Relaxed structures: Pm-3m FeNi3(100) on Fm-3m ZrN(100)

4 cells of FeNi3(100) on 5 of ZrN(100), with [001] along [01-3]; the film is strained by +3.3% and +3.3% in the plane and −3.6% along its normal. The learned potential PET-MAD placed the film on the substrate, for up to three pairs of terminations. DFT then relaxed up to 6 Å on each side of the interface, with the rest of the substrate held and the rest of the film rigid, and the same atoms of each slab alone.

The interface (16 Fe, 30 N, 48 Ni and 30 Zr atoms), relaxed in r2SCAN+rVV10:
124
Lattice="3.2387 6.4773 0 -6.4773 3.2387 0 0 0 40.32" pbc="T T F"
N -6.473 3.24 7.249
N -3.234 3.24 7.249
N 0.004 3.24 7.249
N -3.234 6.478 7.249
N 0.004 6.478 7.249
Zr -1.618 1.62 7.452
Zr -4.856 4.858 7.452
Zr -1.618 4.858 7.452
Zr 1.621 4.858 7.452
Zr -1.618 8.097 7.452
N -1.617 1.619 9.604
Zr -3.239 3.237 9.637
Zr -0.001 3.237 9.637
N -4.856 4.857 9.604
N -1.617 4.857 9.604
N 1.621 4.857 9.604
Zr -3.239 6.476 9.637
Zr 0 6.476 9.637
Zr 3.238 6.476 9.637
N -1.617 8.096 9.604
N 0 0 11.913
Zr -1.619 1.619 11.913
N -3.239 3.239 11.913
N 0 3.239 11.913
Zr -4.858 4.858 11.913
Zr -1.619 4.858 11.913
Zr 1.619 4.858 11.913
N -3.239 6.477 11.913
N 0 6.477 11.913
Zr -1.619 8.097 11.913
Zr 0 0 14.204
N -1.619 1.619 14.204
Zr -3.239 3.239 14.204
Zr 0 3.239 14.204
N -4.858 4.858 14.204
N -1.619 4.858 14.204
N 1.619 4.858 14.204
Zr -3.239 6.477 14.204
Zr 0 6.477 14.204
N -1.619 8.097 14.204
Zr -1.626 1.637 16.509
Zr 1.626 4.843 16.507
Zr -4.874 4.852 16.507
Zr -1.603 4.866 16.509
Zr -1.619 8.098 16.507
N -3.241 3.249 16.556
N 0 3.24 16.557
N -3.236 6.469 16.555
N 0.009 6.481 16.555
N 3.229 6.476 16.556
N -1.644 1.684 18.722
N -4.919 4.836 18.715
N 1.644 4.799 18.715
N -1.557 4.885 18.721
N -1.62 8.099 18.761
Zr 0.001 3.24 18.931
Zr -3.299 3.291 18.888
Zr -3.18 6.429 18.886
Zr 3.189 6.419 18.888
Zr 0.05 6.538 18.887
Ni -1.62 8.095 20.795
Fe -2.223 2.34 21.131
Fe -0.898 5.465 21.133
Fe -5.597 4.239 21.153
Fe -4.238 7.36 21.153
Ni -3.245 4.863 21.285
Ni 1.62 6.473 21.285
Ni 0.002 3.239 21.443
Ni -4.041 3.175 22.761
Ni -2.434 6.54 22.763
Ni -0.063 7.281 22.761
Ni -3.175 8.912 22.763
Ni -0.795 1.583 22.928
Ni -1.659 4.029 22.924
Ni 0.787 4.896 22.925
Ni -4.822 5.686 22.929
Fe -2.461 2.407 24.531
Fe -5.645 4.018 24.53
Ni -3.239 4.858 24.541
Fe -0.833 5.696 24.531
Ni 1.618 6.478 24.541
Fe -4.021 7.311 24.531
Ni -1.619 8.097 24.517
Ni -0.002 3.24 24.559
Ni -0.811 1.62 26.228
Ni -4.049 3.239 26.228
Ni -1.62 4.049 26.228
Ni 0.809 4.858 26.228
Ni -4.859 5.668 26.228
Ni -2.43 6.478 26.228
Ni -0.001 7.287 26.228
Ni -3.24 8.907 26.228
Fe -2.43 2.429 27.916
Ni -0.001 3.239 27.916
Fe -5.669 4.049 27.916
Ni -3.24 4.859 27.916
Fe -0.811 5.668 27.916
Ni 1.618 6.478 27.916
Fe -4.049 7.287 27.916
Ni -1.62 8.097 27.916
Ni -0.811 1.62 29.604
Ni -4.049 3.239 29.604
Ni -1.62 4.049 29.604
Ni 0.809 4.858 29.604
Ni -4.859 5.668 29.604
Ni -2.43 6.478 29.604
Ni -0.001 7.287 29.604
Ni -3.24 8.907 29.604
Fe -2.43 2.429 31.293
Ni -0.001 3.239 31.293
Fe -5.669 4.049 31.293
Ni -3.24 4.859 31.293
Fe -0.811 5.668 31.293
Ni 1.618 6.478 31.293
Fe -4.049 7.287 31.293
Ni -1.62 8.097 31.293
Ni -0.811 1.62 32.981
Ni -4.049 3.239 32.981
Ni -1.62 4.049 32.981
Ni 0.809 4.858 32.981
Ni -4.859 5.668 32.981
Ni -2.43 6.478 32.981
Ni -0.001 7.287 32.981
Ni -3.24 8.907 32.981

The strained slab of Pm-3m FeNi3(100) alone (16 Fe and 48 Ni atoms), relaxed in r2SCAN+rVV10:
64
Lattice="3.2387 6.4773 0 -6.4773 3.2387 0 0 0 25.6" pbc="T T F"
Fe -2.429 2.44 6.875
Fe -5.667 4.059 6.875
Fe -0.809 5.678 6.875
Fe -4.048 7.298 6.875
Ni 0.001 3.249 6.96
Ni -3.238 4.869 6.96
Ni 1.62 6.488 6.96
Ni -1.619 8.107 6.96
Ni -0.809 1.63 8.57
Ni -4.048 3.249 8.57
Ni -1.619 4.059 8.57
Ni 0.81 4.869 8.57
Ni -4.858 5.678 8.57
Ni -2.429 6.488 8.57
Ni 0 7.298 8.57
Ni -3.238 8.917 8.57
Fe -2.429 2.44 10.259
Ni 0 3.249 10.267
Fe -5.667 4.059 10.259
Ni -3.238 4.869 10.267
Fe -0.809 5.678 10.259
Ni 1.62 6.488 10.267
Fe -4.048 7.298 10.259
Ni -1.619 8.107 10.267
Ni -0.809 1.63 11.956
Ni -4.048 3.249 11.956
Ni -1.619 4.059 11.956
Ni 0.81 4.869 11.956
Ni -4.858 5.678 11.956
Ni -2.429 6.488 11.956
Ni 0 7.298 11.956
Ni -3.238 8.917 11.956
Fe -2.429 2.44 13.644
Ni 0 3.249 13.644
Fe -5.667 4.059 13.644
Ni -3.238 4.869 13.644
Fe -0.809 5.678 13.644
Ni 1.62 6.488 13.644
Fe -4.048 7.298 13.644
Ni -1.619 8.107 13.644
Ni -0.809 1.63 15.332
Ni -4.048 3.249 15.332
Ni -1.619 4.059 15.332
Ni 0.81 4.869 15.332
Ni -4.858 5.678 15.332
Ni -2.429 6.488 15.332
Ni 0 7.298 15.332
Ni -3.238 8.917 15.332
Fe -2.429 2.44 17.021
Ni 0 3.249 17.021
Fe -5.667 4.059 17.021
Ni -3.238 4.869 17.021
Fe -0.809 5.678 17.021
Ni 1.62 6.488 17.021
Fe -4.048 7.298 17.021
Ni -1.619 8.107 17.021
Ni -0.809 1.63 18.709
Ni -4.048 3.249 18.709
Ni -1.619 4.059 18.709
Ni 0.81 4.869 18.709
Ni -4.858 5.678 18.709
Ni -2.429 6.488 18.709
Ni 0 7.298 18.709
Ni -3.238 8.917 18.709

The interface (16 Fe, 30 N, 48 Ni and 30 Zr atoms), relaxed in r2SCAN+rVV10:
124
Lattice="3.2387 6.4773 0 -6.4773 3.2387 0 0 0 40.32" pbc="T T F"
N -6.473 3.24 7.265
N -3.234 3.24 7.265
N 0.004 3.24 7.265
N -3.234 6.478 7.265
N 0.004 6.478 7.265
Zr -1.618 1.62 7.469
Zr -4.856 4.858 7.469
Zr -1.618 4.858 7.469
Zr 1.621 4.858 7.469
Zr -1.618 8.097 7.469
N -1.617 1.619 9.62
N -4.856 4.857 9.62
N -1.617 4.857 9.62
N 1.621 4.857 9.62
N -1.617 8.096 9.62
Zr -3.239 3.237 9.653
Zr -0.001 3.237 9.653
Zr -3.239 6.476 9.653
Zr 0 6.476 9.653
Zr 3.238 6.476 9.653
N 0 0 11.93
Zr -1.619 1.619 11.93
N -3.239 3.239 11.93
N 0 3.239 11.93
Zr -4.858 4.858 11.93
Zr -1.619 4.858 11.93
Zr 1.619 4.858 11.93
N -3.239 6.477 11.93
N 0 6.477 11.93
Zr -1.619 8.097 11.93
Zr 0 0 14.22
N -1.619 1.619 14.22
Zr -3.239 3.239 14.22
Zr 0 3.239 14.22
N -4.858 4.858 14.22
N -1.619 4.858 14.22
N 1.619 4.858 14.22
Zr -3.239 6.477 14.22
Zr 0 6.477 14.22
N -1.619 8.097 14.22
Zr -1.613 1.61 16.537
Zr -4.845 4.858 16.536
Zr -1.621 4.853 16.536
Zr 1.621 4.863 16.536
Zr -1.614 8.094 16.506
N -6.473 3.239 16.592
N -3.23 3.236 16.591
N 0.004 3.236 16.592
N -3.237 6.475 16.593
N 0.005 6.471 16.593
N -1.61 8.094 18.638
N -1.58 1.59 18.787
N -1.633 4.821 18.787
N -4.823 4.882 18.784
N 1.597 4.877 18.785
Zr -6.426 3.23 18.945
Zr 0.012 3.231 18.901
Zr -3.227 6.523 18.949
Zr -3.233 3.191 18.951
Zr -0.041 6.475 18.955
Ni -1.053 1.604 20.839
Ni -1.585 4.297 20.843
Ni 1.122 4.845 20.833
Ni -4.823 5.362 20.831
Ni -2.41 6.519 21.345
Ni -3.124 8.909 21.344
Ni -3.973 3.141 21.357
Ni -0.025 7.233 21.358
Ni 0.043 3.212 22.578
Fe -2.295 2.445 22.794
Fe -5.666 4.109 22.787
Ni -3.198 4.836 22.81
Fe -0.723 5.551 22.788
Ni 1.667 6.448 22.809
Fe -4.092 7.219 22.78
Ni -1.578 8.067 22.935
Ni -0.762 1.609 24.498
Ni -3.997 3.225 24.507
Ni -1.556 4.02 24.498
Ni 0.855 4.812 24.496
Ni -4.83 5.642 24.497
Ni -2.389 6.435 24.509
Ni 0.06 7.253 24.507
Ni -3.207 8.883 24.509
Fe -2.383 2.401 26.185
Ni 0.046 3.211 26.185
Fe -5.622 4.02 26.185
Ni -3.193 4.83 26.185
Fe -0.764 5.64 26.185
Ni 1.665 6.449 26.185
Fe -4.002 7.259 26.185
Ni -1.573 8.069 26.185
Ni -0.764 1.591 27.874
Ni -4.002 3.211 27.874
Ni -1.573 4.02 27.874
Ni 0.856 4.83 27.874
Ni -4.812 5.64 27.874
Ni -2.383 6.449 27.874
Ni 0.046 7.259 27.874
Ni -3.193 8.878 27.874
Fe -2.383 2.401 29.562
Ni 0.046 3.211 29.562
Fe -5.622 4.02 29.562
Ni -3.193 4.83 29.562
Fe -0.764 5.64 29.562
Ni 1.665 6.449 29.562
Fe -4.002 7.259 29.562
Ni -1.573 8.069 29.562
Ni -0.764 1.591 31.25
Ni -4.002 3.211 31.25
Ni -1.573 4.02 31.25
Ni 0.856 4.83 31.25
Ni -4.812 5.64 31.25
Ni -2.383 6.449 31.25
Ni 0.046 7.259 31.25
Ni -3.193 8.878 31.25
Fe -2.383 2.401 32.939
Ni 0.046 3.211 32.939
Fe -5.622 4.02 32.939
Ni -3.193 4.83 32.939
Fe -0.764 5.64 32.939
Ni 1.665 6.449 32.939
Fe -4.002 7.259 32.939
Ni -1.573 8.069 32.939

The strained slab of Pm-3m FeNi3(100) alone (16 Fe and 48 Ni atoms), relaxed in r2SCAN+rVV10:
64
Lattice="3.2387 6.4773 0 -6.4773 3.2387 0 0 0 25.6" pbc="T T F"
Ni -0.757 1.586 6.974
Ni -3.996 3.205 6.974
Ni -1.567 4.015 6.974
Ni 0.862 4.825 6.974
Ni -4.806 5.634 6.974
Ni -2.377 6.444 6.974
Ni 0.052 7.254 6.974
Ni -3.186 8.873 6.974
Fe -2.377 2.396 8.534
Fe -5.615 4.015 8.534
Fe -0.757 5.634 8.534
Fe -3.996 7.254 8.534
Ni 0.052 3.205 8.575
Ni -3.186 4.825 8.575
Ni 1.672 6.444 8.575
Ni -1.567 8.063 8.575
Ni -0.757 1.586 10.273
Ni -3.996 3.205 10.273
Ni -1.567 4.015 10.273
Ni 0.862 4.825 10.273
Ni -4.806 5.635 10.273
Ni -2.377 6.444 10.273
Ni 0.052 7.254 10.273
Ni -3.186 8.873 10.273
Fe -2.377 2.396 11.956
Ni 0.052 3.205 11.956
Fe -5.615 4.015 11.956
Ni -3.186 4.825 11.956
Fe -0.757 5.635 11.956
Ni 1.672 6.444 11.956
Fe -3.996 7.254 11.956
Ni -1.567 8.063 11.956
Ni -0.757 1.586 13.644
Ni -3.996 3.205 13.644
Ni -1.567 4.015 13.644
Ni 0.862 4.825 13.644
Ni -4.806 5.635 13.644
Ni -2.377 6.444 13.644
Ni 0.052 7.254 13.644
Ni -3.186 8.873 13.644
Fe -2.377 2.396 15.332
Ni 0.052 3.205 15.332
Fe -5.615 4.015 15.332
Ni -3.186 4.825 15.332
Fe -0.757 5.635 15.332
Ni 1.672 6.444 15.332
Fe -3.996 7.254 15.332
Ni -1.567 8.063 15.332
Ni -0.757 1.586 17.021
Ni -3.996 3.205 17.021
Ni -1.567 4.015 17.021
Ni 0.862 4.825 17.021
Ni -4.806 5.635 17.021
Ni -2.377 6.444 17.021
Ni 0.052 7.254 17.021
Ni -3.186 8.873 17.021
Fe -2.377 2.396 18.709
Ni 0.052 3.205 18.709
Fe -5.615 4.015 18.709
Ni -3.186 4.825 18.709
Fe -0.757 5.635 18.709
Ni 1.672 6.444 18.709
Fe -3.996 7.254 18.709
Ni -1.567 8.063 18.709
